Relaxed structures: amorphous SiO2/HfO2 with an oxide layer of 75% Nd and 25% V

Each slab has the added oxide between SiO2 below and HfO2 above. Learned potentials melted, quenched and relaxed it. DFT then relaxed only its middle, for up to 12 steps.

A slab (Hf24Nd6O110Si24V2), relaxed in r2SCAN:
166
Lattice="10.5 0 0 0 10.5 0 0 0 29" pbc="T T F"
O 8.543 4.627 5.028
O 10.306 6.548 5.05
O 1.223 1.496 5.059
O 0.797 4.043 5.052
O 3.434 2.932 5.343
O 5.775 4.204 5.289
O 0.224 9.252 5.388
Si 10.056 5 5.532
Si 1.808 2.898 5.668
Si 1.114 0.074 5.84
Si 7.151 4.893 5.852
O 6.842 6.506 5.884
O 2.092 7.518 5.88
Si 0.482 7.724 5.932
O 2.669 10.062 5.894
Si 4.738 3.371 6.246
O 4.549 8.046 6.19
Si 3.081 8.616 6.528
Si 5.918 7.465 6.821
O 5.706 2.26 7.016
O 0.391 0.531 7.209
O 10.038 4.964 7.164
O 1.788 3.089 7.306
O 7.397 4.171 7.299
O 6.677 8.809 7.303
O 8.363 1.619 7.394
O 4.088 4.281 7.442
O 0.072 7.45 7.508
Si 7.131 2.637 7.783
Si 9.507 0.617 8.016
O 5.611 6.534 8.113
O 2.691 8.867 8.093
O 8.942 9.605 8.121
Si 2.647 4.184 8.178
O 1.87 5.605 8.167
Si 0.286 5.98 8.188
O 4.318 0.435 8.44
Si 7.537 9.067 8.649
Si 3.19 9.976 9.149
O 9.862 1.35 9.414
O 7.232 2.622 9.381
O 10.025 5.974 9.543
O 6.778 10.264 9.455
Si 5.231 5.837 9.608
O 2.613 3.77 9.741
O 5.345 4.229 9.7
O 7.888 7.918 9.731
Si 5.304 0.279 9.751
O 2.094 0.348 9.902
O 4.33 9.525 10.34
O 3.721 6.066 10.389
Si 6.104 3.025 10.465
O 5.27 1.635 10.606
O 6.229 6.369 10.749
Si 9.855 2.116 10.818
O 9.637 3.739 10.86
Si 2.672 4.835 10.983
Si 10.056 5.298 10.985
Si 7.607 7.201 11.194
O 1.166 5.391 11.4
Si 1.912 0.757 11.49
O 0.768 1.886 11.519
O 8.704 1.428 11.736
O 8.859 6.195 11.673
O 6.724 3.436 11.882
O 1.569 9.866 12.176
O 3.151 1.466 12.258
O 3.336 4.136 12.26
O 7.021 8.09 12.37
Nd 4.705 7.813 12.515
V 7.675 2.264 12.883
Si 3.203 2.749 13.273
O 6.656 1.223 13.578
O 0.291 8.328 13.929
O 3.17 8.865 13.898
V 1.289 9.625 13.971
O 4.932 6.436 14.117
O 4.479 2.851 14.245
O 1.9 3.02 14.169
O 8.444 3.038 14.172
O 0.399 0.496 14.326
Nd 3.346 4.872 15.308
Nd 10.424 2.399 15.6
O 2.418 7.023 15.558
Si 3.181 8.466 15.555
Nd 6.394 2.442 15.741
Nd 6.586 6.941 15.682
Nd 10.444 6.901 15.779
O 8.478 8.353 15.764
O 1.98 9.617 15.806
O 4.774 8.771 15.946
O 8.498 5.453 16.042
O 8.356 0.982 16.21
O 1.092 4.556 16.216
O 5.435 4.609 16.272
Hf 8.639 9.752 17.114
O 5.872 1.121 17.494
O 10.453 8.643 17.508
O 0.134 0.83 17.552
O 3.299 3.439 17.746
O 3.134 8.542 17.696
O 3.214 0.619 17.828
O 6.796 9.069 17.754
O 3.279 5.852 17.875
O 6.668 6.244 17.92
Hf 4.874 9.801 17.868
Hf 8.482 4.976 17.952
O 10.331 6.052 17.969
Hf 1.568 9.873 18.015
O 9.852 3.433 18.057
O 7.035 3.523 18.162
Hf 1.521 4.649 18.173
Hf 5.025 4.66 18.271
Hf 6.554 1.857 19.279
Hf 10.323 1.875 19.273
Hf 3.253 2.022 19.277
Hf 3.244 7.279 19.341
Hf 10.276 7.475 19.395
Hf 6.848 7.608 19.394
O 4.974 8.473 19.436
O 8.624 8.609 19.35
O 1.483 3.125 19.496
O 8.447 1.07 19.639
O 4.973 3.15 19.631
O 1.512 8.512 19.594
O 1.464 0.633 19.776
O 4.974 0.597 19.797
O 1.536 5.959 19.824
O 4.96 5.974 19.849
O 8.471 6.011 19.789
O 3.231 1.874 21.45
O 6.736 1.875 21.45
O 10.224 1.878 21.456
O 3.24 7.129 21.456
O 6.735 7.127 21.459
O 10.234 7.13 21.464
O 3.235 4.601 21.641
O 3.231 9.849 21.649
O 6.734 4.6 21.65
O 10.232 4.604 21.654
O 6.734 9.847 21.652
O 10.23 9.849 21.656
Hf 1.48 0.466 21.939
Hf 4.983 0.463 21.933
Hf 8.48 0.467 21.94
Hf 1.485 5.72 21.94
Hf 4.985 5.718 21.938
Hf 8.482 5.719 21.946
Hf 3.233 3.131 23.032
Hf 6.731 3.127 23.037
Hf 10.231 3.131 23.04
Hf 3.233 8.38 23.043
Hf 6.732 8.379 23.046
Hf 10.232 8.383 23.05
O 1.48 1.839 23.407
O 4.983 1.835 23.402
O 8.478 1.836 23.413
O 1.491 7.088 23.415
O 4.984 7.085 23.416
O 8.481 7.087 23.422
O 1.486 4.279 23.462
O 4.979 4.277 23.463
O 8.48 4.278 23.47
O 1.482 9.531 23.47
O 4.982 9.529 23.466
O 8.48 9.53 23.474

A slab (Hf24Nd6O110Si24V2), relaxed in r2SCAN:
166
Lattice="10.5 0 0 0 10.5 0 0 0 30" pbc="T T F"
O 4.267 8.167 5.425
O 5.078 5.465 5.478
O 4.216 2.88 5.553
O 3.462 0.288 5.667
O 1.594 2.156 5.947
O 9.48 2.924 5.865
O 6.843 3.628 5.917
Si 5.203 6.975 6.104
O 1.657 8.867 6.064
Si 3.172 1.799 6.224
Si 5.261 3.991 6.178
O 6.788 7.422 6.206
Si 3.259 9.254 6.175
O 10.28 0.239 6.3
O 8.656 5.58 6.387
O 9.494 8.159 6.436
Si 0.085 1.847 6.496
Si 8.335 3.964 6.492
Si 0.212 9.227 6.787
Si 8.275 7.118 6.868
O 4.516 6.729 7.543
O 3.715 9.208 7.745
O 3.427 1.845 7.835
O 4.916 3.97 7.79
O 0.013 2.103 8.097
O 8.313 3.641 8.072
O 0.502 9.185 8.405
O 8.092 7.309 8.488
Si 3.869 7.798 8.543
Si 4.4 2.756 8.763
Si 9.313 2.744 8.966
O 2.362 7.375 8.971
O 5.733 1.923 9.158
O 8.328 1.597 9.521
Si 1.038 8.192 9.568
O 4.916 7.909 9.758
Si 8.598 7.049 10.015
O 10.18 7.404 10.007
O 3.67 3.179 10.118
Si 6.903 1.754 10.24
O 9.882 3.462 10.303
O 8.614 5.598 10.735
O 6.781 0.257 10.893
O 7.369 7.758 10.871
O 1.572 8.894 10.903
Si 5.772 7.782 11.099
O 1.831 1.706 11.287
O 4.268 0.872 11.432
Si 3.341 2.216 11.402
Si 9.739 4.629 11.435
O 6.807 2.785 11.501
Si 5.553 0.061 11.904
O 9.989 0.512 11.859
O 0.653 5.112 11.946
O 5.145 6.554 12.025
O 5.313 8.999 12.053
Si 0.903 0.997 12.436
Si 1.473 8.726 12.527
O 3.642 3.112 12.689
O 8.97 4.073 12.854
O 2.785 7.816 12.943
Nd 8.618 1.646 13.104
Nd 5.745 4.328 13.052
O 0.113 8.14 13.103
O 1.74 10.242 13.088
O 6.152 0.578 13.335
Si 4.067 6.944 13.306
O 0.54 2.182 13.496
Nd 1.701 4.156 13.725
O 3.732 5.468 13.81
O 7.622 5.875 14.211
Si 8.732 4.742 14.427
O 4.985 7.658 14.425
V 5.304 1.12 14.803
O 5.394 2.791 14.767
O 9.173 0.283 14.876
Nd 9.383 8.287 14.954
O 3.856 0.457 15.127
O 8.002 3.41 15.127
O 10.142 5.17 15.127
Si 5.711 7.487 15.856
O 7.053 8.399 15.924
O 6.496 0.715 16.014
O 2.536 3.64 16.018
O 0.809 7.91 16.089
O 1.012 0.668 16.211
Si 9.935 0.623 16.29
O 5.566 6.048 16.602
Nd 2.475 9.55 16.724
Hf 7.172 2.598 16.869
O 4.805 8.367 16.935
O 9.347 2.015 17.036
O 9.427 9.79 17.133
Nd 0.986 6.006 17.233
O 5.163 3.03 17.311
V 3.435 3.227 17.373
Hf 6.332 9.729 17.546
O 4.548 0.136 18.024
O 2.666 7.359 18.236
O 7.258 0.996 18.277
O 3.041 4.699 18.343
Hf 4.472 6.38 18.313
O 2.761 2.021 18.35
O 7.862 3.744 18.415
O 7.693 8.464 18.565
O 1.362 9.767 18.737
O 0.409 4.389 18.856
Hf 9.696 2.795 18.979
Hf 9.696 9.145 19.028
O 0.161 7.359 19.123
O 9.697 0.74 19.485
O 5.338 5.015 19.493
O 5.119 7.641 19.636
Hf 4.425 0.877 19.836
Hf 1.854 7.975 20.092
O 5.946 10.044 20.142
Hf 2.03 4.08 20.174
Hf 6.863 4.187 20.222
Hf 7.535 0.828 20.264
O 5.928 2.229 20.268
Hf 6.9 7.872 20.317
Hf 1.192 0.547 20.387
O 0.663 2.536 20.423
O 7.805 6.049 20.632
O 8.448 2.695 20.703
O 2.604 6.044 20.668
O 3.073 9.874 20.662
O 3.218 2.483 20.762
O 8.338 9.435 20.762
O 0.39 9.324 20.888
O 1.848 0.808 22.38
O 7.098 0.805 22.381
O 1.848 4.306 22.382
O 7.095 4.307 22.382
O 1.848 7.807 22.38
O 7.098 7.803 22.38
O 4.375 0.807 22.581
O 9.628 0.804 22.58
O 4.376 4.31 22.581
O 9.626 4.301 22.581
O 4.377 7.808 22.579
O 9.626 7.804 22.578
Hf 3.265 2.558 22.865
Hf 8.515 2.553 22.866
Hf 3.264 6.059 22.866
Hf 8.515 6.054 22.865
Hf 3.265 9.556 22.865
Hf 8.516 9.555 22.865
Hf 0.604 0.802 23.968
Hf 5.851 0.805 23.968
Hf 0.602 4.302 23.968
Hf 5.85 4.307 23.969
Hf 0.601 7.803 23.967
Hf 5.853 7.805 23.967
O 1.899 2.554 24.338
O 7.146 2.555 24.337
O 1.899 6.057 24.339
O 7.15 6.058 24.34
O 1.899 9.555 24.338
O 7.148 9.558 24.337
O 4.705 2.559 24.393
O 9.958 2.552 24.393
O 4.708 6.059 24.392
O 9.959 6.053 24.39
O 4.707 9.555 24.392
O 9.958 9.553 24.392

A slab (Hf24Nd6O110Si24V2), relaxed in r2SCAN:
166
Lattice="10.5 0 0 0 10.5 0 0 0 30" pbc="T T F"
O 6.141 0.869 5.445
O 5.346 5.989 5.624
O 4.824 8.987 5.566
O 8.602 1.873 5.732
O 6.362 3.542 5.672
O 3.577 0.885 6.066
Si 7.016 2.098 6.072
Si 4.957 0.007 6.173
O 0.947 1.643 6.206
O 10.083 3.88 6.195
Si 5.143 7.518 6.233
O 1.465 5.712 6.3
O 9.335 6.486 6.256
Si 9.977 2.309 6.541
Si 5.979 4.816 6.602
O 6.708 7.78 6.714
Si 10.425 5.354 6.752
Si 2.174 0.802 6.886
O 1.809 9.721 6.858
Si 7.979 6.825 7.132
O 3.753 7.246 7.096
O 7.331 5.355 7.321
Si 2.366 6.455 7.45
O 6.782 2.084 7.685
O 5.356 10.391 7.771
O 5.014 4.557 7.882
O 1.222 7.476 7.996
O 9.706 1.882 8.088
Si 1.21 9.049 8.206
O 10.347 5.186 8.367
Si 6.513 0.741 8.542
O 2.41 1.189 8.482
O 8.545 7.534 8.451
O 10.334 9.829 8.481
O 2.702 5.34 8.578
O 7.905 10.429 8.561
Si 9.359 0.531 8.922
Si 4.13 4.897 9.198
O 2.195 9.364 9.482
Si 2.482 0.413 9.898
Si 10.246 5.484 9.938
O 6.228 1.267 10.02
Si 8.575 7.033 10
O 8.598 5.363 10.163
O 3.876 3.639 10.264
O 10.195 7.113 10.275
O 4.659 5.852 10.431
O 9.256 0.855 10.517
O 1.254 1.125 10.64
O 3.664 0.534 10.971
O 0.727 4.821 11.028
O 7.661 7.615 11.182
Si 0.037 0.622 11.512
Si 4.217 4.64 11.535
Nd 6.861 2.26 11.855
O 0.22 9.552 11.866
O 2.937 5.155 12.446
Si 1.327 5.485 12.414
O 1.204 7.105 12.406
Si 3.788 0.699 12.594
O 5.369 4.227 12.553
O 10.467 1.573 12.774
Si 7.818 7.253 12.79
O 5.384 0.905 12.857
Si 0.25 8.32 12.891
O 8.083 0.611 13.158
O 7.987 5.689 13.208
O 3.42 9.685 13.208
O 9.234 7.925 13.28
O 3.066 1.847 13.424
O 6.559 7.831 13.581
O 8.615 3.025 13.708
O 0.517 4.989 13.724
Si 9.243 1.514 13.849
O 0.945 8.798 14.303
Nd 4.888 6.02 14.403
Nd 6.41 10.043 14.4
Hf 9.179 4.796 14.511
Si 2.608 9.145 14.518
O 3.261 7.725 14.949
O 9.941 0.964 15.174
O 2.32 10.406 15.477
O 7.497 1.272 15.723
Nd 3.444 2.042 15.674
O 3.686 4.812 15.899
O 4.952 0.399 15.971
O 9.129 6.159 16.025
O 6.298 6.072 16.098
O 8.517 3.694 16.235
O 6.163 8.753 16.33
Hf 0.346 10.115 16.337
O 5.747 2.999 16.58
Nd 1.942 6.43 16.607
O 0.717 4.281 16.686
V 7.309 2.451 16.842
Hf 7.63 7.471 16.762
O 9.031 9.107 16.776
O 1.412 1.654 17.043
O 1.574 8.708 17.231
Hf 5.42 10.045 17.735
V 1.208 3.132 17.883
Hf 9.249 4.79 17.873
Nd 5.202 4.929 17.904
O 7.038 0.913 18.19
O 0.122 0.008 18.347
O 3.795 0.882 18.257
O 7.636 6.125 18.312
O 0.124 6.239 18.289
O 3.458 6.33 18.259
O 7.764 3.354 18.548
O 2.741 3.394 18.662
O 7.002 8.719 18.695
Hf 2.207 10.014 18.792
Hf 8.752 10.025 18.826
O 10.364 3.295 18.879
O 4.078 8.944 18.852
O 5.357 3.323 19.729
Hf 3.789 2.031 19.955
Hf 7.016 2.09 20.018
Hf 7.432 7.209 20.041
Hf 3.559 7.285 19.971
O 1.802 8.506 20.021
O 9.188 8.461 19.952
Hf 0.293 7.099 20.055
O 5.494 6.455 20.274
O 2.202 0.777 20.389
O 5.456 0.826 20.449
O 8.597 0.781 20.366
O 1.983 6.03 20.527
O 8.997 5.955 20.496
O 0.214 2.008 22.127
O 3.708 2.011 22.125
O 7.216 2.008 22.124
O 0.213 7.257 22.122
O 3.708 7.26 22.122
O 7.215 7.258 22.119
O 0.218 4.73 22.318
O 3.715 4.734 22.317
O 7.218 4.732 22.311
O 0.217 9.981 22.317
O 3.716 9.985 22.316
O 7.217 9.983 22.318
Hf 1.966 0.602 22.61
Hf 5.467 0.6 22.608
Hf 8.968 0.599 22.609
Hf 5.468 5.849 22.603
Hf 8.968 5.849 22.605
Hf 1.966 5.851 22.608
Hf 0.217 3.264 23.711
Hf 3.716 3.267 23.708
Hf 7.218 3.266 23.704
Hf 0.216 8.513 23.707
Hf 3.715 8.516 23.706
Hf 7.217 8.512 23.705
O 1.965 1.975 24.081
O 5.465 1.975 24.076
O 8.967 1.972 24.08
O 1.969 4.417 24.138
O 5.469 4.415 24.132
O 8.965 4.415 24.134
O 1.964 7.224 24.078
O 5.466 7.223 24.071
O 8.966 7.221 24.074
O 1.967 9.666 24.136
O 5.466 9.664 24.135
O 8.967 9.662 24.136

A slab (Hf24Nd6O110Si24V2), relaxed in r2SCAN:
166
Lattice="10.5 0 0 0 10.5 0 0 0 30" pbc="T T F"
O 1.266 4.502 5.407
O 0.423 7.21 5.516
O 9.204 5.132 5.584
O 2.024 1.841 5.733
O 6.231 4.824 5.772
O 7.524 7.031 5.841
O 1.295 9.807 5.801
O 6.347 9.361 5.922
Si 0.225 5.643 5.972
O 9.134 9.117 5.955
O 3.734 3.728 6.116
Si 2.143 3.384 6.236
Si 7.704 5.474 6.179
Si 0.193 8.676 6.241
O 3.873 10.435 6.324
Si 7.675 8.526 6.402
Si 2.305 0.413 6.466
Si 4.957 4.532 6.801
Si 5.14 9.681 6.997
O 4.251 5.845 7.439
O 0.579 5.734 7.566
O 7.866 5.01 7.727
O 4.654 8.32 7.737
O 1.551 3.405 7.778
O 0.396 8.59 7.832
O 2.048 0.667 8.05
O 5.615 3.677 8.018
O 7.579 8.41 8.028
O 5.914 10.472 8.199
O 10.234 1.522 8.516
O 7.849 2.363 8.467
Si 7.139 3.821 8.547
Si 4.088 7.032 8.527
Si 1.022 4.642 8.69
O 2.556 7.418 8.877
Si 7.001 9.549 9.022
Si 1.189 8.236 9.18
Si 8.799 1.353 9.254
O 8.326 10.358 9.414
Si 2.376 0.426 9.611
O 10.468 3.909 9.68
O 2.209 4.96 9.742
O 4.911 6.665 9.842
Si 0.261 2.313 9.868
O 3.925 0.379 10.043
O 7.242 4.402 10.045
O 0.116 7.31 9.997
O 1.578 9.568 10.041
O 1.654 1.684 10.361
O 6.162 9.396 10.425
O 9.442 1.813 10.732
Si 5.223 0.133 11.013
O 6.158 1.482 11.201
Si 2.272 4.88 11.37
Si 7.509 5.025 11.517
Si 4.758 6.433 11.463
Si 10.3 6.846 11.542
O 8.954 5.866 11.604
O 3.823 5.092 11.74
O 1.237 6.046 11.908
O 6.292 6.044 11.91
O 1.793 3.55 12.142
O 3.87 7.581 12.124
O 7.397 3.663 12.443
O 10.429 8.117 12.506
O 4.604 10.282 12.477
Si 6.959 2.088 12.551
O 8.114 1.088 12.967
Nd 10 10.492 13.114
Nd 2.289 7.413 13.733
O 5.801 1.94 13.764
Si 1.599 3.354 13.772
O 0.696 1.967 13.937
V 5.169 0.254 14.093
O 1.204 4.854 14.384
O 6.397 9.853 14.63
O 2.887 3.026 14.707
O 4.414 7.628 14.723
O 1.295 9.322 14.821
O 9.195 9.351 14.923
O 4.076 0.511 15.323
O 5.216 5.189 15.653
Si 0.023 9.07 15.869
Nd 1.786 1.142 16.012
Nd 5.138 2.921 15.993
V 4.942 6.809 16.08
Nd 1.887 4.604 16.577
O 0.013 7.649 16.633
Nd 7.698 9.973 16.635
O 6.384 7.572 16.756
O 10.429 10.377 16.84
O 6.796 1.612 16.85
O 3.353 6.753 16.905
O 0.489 2.837 17.082
O 3.157 2.688 17.172
O 8.459 8.575 18.445
O 1.411 5.843 18.548
O 8.523 0.667 18.631
O 5.239 3.258 18.557
O 1.721 0.943 18.688
Hf 10.204 1.961 18.709
O 8.552 3.208 18.66
O 5.135 5.981 18.707
O 8.593 6.054 18.683
Hf 10.291 7.384 18.712
O 1.653 8.48 18.662
O 5.018 8.491 18.718
O 5.083 0.704 18.755
Hf 6.876 2.037 18.94
Hf 6.804 7.283 18.914
Hf 3.532 1.975 19.024
Hf 3.348 7.362 18.979
O 0.091 3.475 20.03
O 3.212 3.61 20.13
Hf 8.613 4.656 20.13
Hf 5.157 4.646 20.155
Hf 1.573 9.932 20.159
Hf 8.573 9.874 20.208
Hf 1.535 4.817 20.287
O 10.288 8.746 20.256
Hf 5.08 9.85 20.251
O 6.858 3.536 20.448
O 6.854 8.723 20.407
O 3.299 8.808 20.496
O 6.863 0.785 20.649
O 10.312 0.773 20.578
O 6.855 6.028 20.619
O 10.335 6.044 20.637
O 3.289 6.097 20.619
O 3.342 0.799 20.715
O 1.585 4.902 22.315
O 5.088 4.894 22.318
O 8.584 4.897 22.315
O 1.58 10.148 22.315
O 5.086 10.145 22.32
O 8.576 10.148 22.318
O 1.585 2.172 22.516
O 5.085 2.169 22.523
O 8.583 2.173 22.519
O 1.583 7.425 22.5
O 5.082 7.418 22.508
O 8.58 7.422 22.505
Hf 3.333 1.058 22.811
Hf 6.834 1.055 22.811
Hf 10.332 1.058 22.804
Hf 3.331 6.305 22.798
Hf 6.832 6.303 22.798
Hf 10.331 6.307 22.793
Hf 1.585 3.644 23.901
Hf 5.087 3.64 23.905
Hf 8.587 3.643 23.903
Hf 1.581 8.888 23.894
Hf 5.083 8.886 23.898
Hf 8.581 8.887 23.897
O 3.334 2.492 24.337
O 6.836 2.49 24.339
O 10.336 2.492 24.332
O 3.332 4.931 24.27
O 6.837 4.931 24.273
O 10.334 4.933 24.266
O 3.329 7.736 24.324
O 6.832 7.734 24.325
O 10.333 7.737 24.32
O 3.328 10.176 24.273
O 6.83 10.175 24.278
O 10.328 10.177 24.269

A slab (Hf24Nd6O110Si24V2), relaxed in r2SCAN:
166
Lattice="10.5 0 0 0 10.5 0 0 0 30" pbc="T T F"
O 4.432 2.27 5.415
O 1.666 3.479 5.532
O 6.175 0.134 5.7
O 7.003 2.709 5.833
O 9.395 3.806 5.759
Si 5.783 1.675 6.142
Si 3.135 2.977 6.148
O 8.606 9.774 6.084
O 7.207 5.324 6.375
O 6.801 7.912 6.357
O 0.163 8.031 6.407
Si 0.353 3.848 6.483
Si 7.929 3.869 6.486
Si 7.053 9.508 6.527
O 0.58 0.2 6.641
O 3.737 4.37 6.713
Si 10.016 9.482 6.824
O 2.503 6.864 6.86
O 0.433 5.36 7.1
O 2.725 1.775 7.154
Si 6.63 6.561 7.262
Si 0.928 6.899 7.313
Si 3.577 5.791 7.459
Si 1.262 1.297 7.643
O 0.365 2.667 7.63
O 5.041 6.431 7.551
O 5.627 1.62 7.777
O 8.175 3.65 8.072
O 6.676 9.743 8.1
O 9.646 9.429 8.392
O 7.392 6.573 8.707
Si 6.426 0.661 8.834
O 2.892 5.455 8.89
O 0.65 7.372 8.868
O 1.536 0.612 9.072
O 7.923 1.244 9.097
Si 8.329 2.772 9.41
Si 10.195 8.472 9.574
O 5.476 0.866 10.107
O 3.5 3.015 10.104
O 9.763 2.711 10.194
Si 7.34 7.297 10.184
Si 2.856 4.565 10.283
O 8.9 7.867 10.315
O 7.3 3.512 10.411
O 6.039 8.179 10.46
Si 1.595 0.158 10.621
O 1.259 4.346 10.62
O 0.71 9.248 10.635
Si 4.228 1.667 10.769
O 3.186 0.392 10.954
O 7.052 6.056 11.233
Si 10.435 3.715 11.279
Si 7.659 4.613 11.545
O 3.421 5.408 11.542
O 9.274 4.791 11.637
O 0.93 0.937 11.849
O 4.841 2.271 12.13
Nd 4.624 7.595 12.142
O 8.129 8.192 12.73
O 0.407 3.162 12.756
O 6.942 3.988 12.84
O 5.88 9.509 13.069
Si 5.566 3.206 13.205
O 2.213 8.409 13.199
Si 1.021 1.68 13.306
Nd 10.242 8.535 13.606
Nd 2.303 4.655 13.805
O 4.585 4.266 13.877
O 5.98 7.095 13.928
V 6.963 8.565 13.89
O 2.386 2.183 14.023
O 0.13 0.788 14.299
O 6.106 2.164 14.366
O 10.217 6.369 14.387
Si 2.599 8.153 14.745
O 3.174 6.634 14.798
O 8.502 9.098 14.971
O 8.925 3.419 15.091
O 3.736 9.231 15.239
V 7.238 3.067 15.561
O 7.471 5.198 15.674
O 1.316 8.472 15.727
O 6.261 9.036 15.824
O 0.629 4.118 15.892
Hf 9.412 5.439 15.893
Nd 5.214 5.728 15.919
O 3.236 4.089 16.014
Nd 4.254 1.95 16.055
Nd 10.049 1.806 16.318
O 7.65 1.727 16.419
O 5.817 3.533 16.465
Si 4.779 9.091 16.478
Si 1.893 4.039 16.898
Hf 8.021 8.938 16.922
O 9.599 7.342 17.109
O 4.553 7.702 17.281
O 9.711 10.19 17.294
O 4.644 10.471 17.32
O 1.851 2.492 17.507
Hf 0.648 8.728 17.641
O 1.828 5.304 17.847
O 7.148 7.419 17.941
O 9.058 4.998 18.195
O 7.192 10.116 18.315
O 5.256 5.301 18.387
O 1.783 10.285 18.482
O 9.173 2.062 18.625
O 5.136 2.2 18.622
O 1.726 7.773 19.053
Hf 8.823 6.846 19.155
Hf 5.42 7.134 19.16
Hf 5.51 0.373 19.282
O 9.527 8.737 19.276
Hf 8.915 0.223 19.51
Hf 1.869 2.05 19.552
O 4.535 8.979 19.613
Hf 9.063 3.712 19.718
Hf 5.258 3.865 19.735
Hf 1.888 5.421 19.796
O 0.64 3.611 19.876
O 3.168 3.632 19.851
Hf 2.596 9.307 19.992
O 7.158 3.634 20.131
O 3.484 0.82 20.233
O 10.495 6.161 20.244
O 0.257 0.924 20.302
O 7.182 0.899 20.327
O 3.705 6.352 20.261
O 7.119 6.603 20.251
O 1.912 4.899 21.88
O 5.411 4.902 21.878
O 8.921 4.901 21.879
O 1.913 10.149 21.879
O 8.921 10.149 21.879
O 5.415 10.153 21.878
O 1.913 2.178 22.075
O 5.409 2.18 22.072
O 8.91 2.178 22.077
O 1.909 7.427 22.078
O 5.409 7.429 22.075
O 8.906 7.427 22.077
Hf 0.161 1.065 22.362
Hf 3.66 1.066 22.362
Hf 7.159 1.068 22.363
Hf 0.158 6.315 22.365
Hf 3.658 6.317 22.364
Hf 7.157 6.316 22.365
Hf 1.912 3.651 23.464
Hf 5.41 3.652 23.462
Hf 8.913 3.651 23.463
Hf 1.91 8.902 23.464
Hf 5.41 8.902 23.464
Hf 8.91 8.901 23.464
O 0.162 4.946 23.839
O 3.66 4.947 23.837
O 7.161 4.945 23.834
O 0.162 10.195 23.837
O 3.66 10.197 23.835
O 7.162 10.196 23.833
O 0.162 2.505 23.886
O 3.662 2.506 23.888
O 7.158 2.506 23.888
O 0.157 7.755 23.889
O 3.66 7.757 23.889
O 7.156 7.755 23.892
